Relaxed crystal structures

NaTl2RhF6 (Fm-3m), relaxed in PBE:
{"group": "Fm-3m", "cell": {"a": 8.671}, "sites": [["Na", "4a", 0, 0, 0], ["Tl", "8c", 0.25, 0.25, 0.25], ["Rh", "4b", 0.5, 0.5, 0.5], ["F", "24e", 0.2683, 0, 0]]}

Na3TeF (Pm-3m), relaxed in PBE:
{"group": "Pm-3m", "cell": {"a": 4.734}, "sites": [["F", "1a", 0, 0, 0], ["Te", "1b", 0.5, 0.5, 0.5], ["Na", "3d", 0.5, 0, 0]]}

Na6AuTe2F (Fm-3m), relaxed in PBE:
{"group": "Fm-3m", "cell": {"a": 10.085}, "sites": [["F", "4a", 0, 0, 0], ["Te", "8c", 0.25, 0.25, 0.25], ["Au", "4b", 0.5, 0.5, 0.5], ["Na", "24e", 0.2292, 0, 0]]}

NaAg2AlF6 (Fm-3m), relaxed in PBE:
{"group": "Fm-3m", "cell": {"a": 8.082}, "sites": [["Na", "4a", 0, 0, 0], ["Ag", "8c", 0.25, 0.25, 0.25], ["Al", "4b", 0.5, 0.5, 0.5], ["F", "24e", 0.2741, 0, 0]]}

Na2MgBeF6 (Fm-3m), relaxed in PBE:
{"group": "Fm-3m", "cell": {"a": 7.509}, "sites": [["Mg", "4a", 0, 0, 0], ["Na", "8c", 0.25, 0.25, 0.25], ["Be", "4b", 0.5, 0.5, 0.5], ["F", "24e", 0.2634, 0, 0]]}
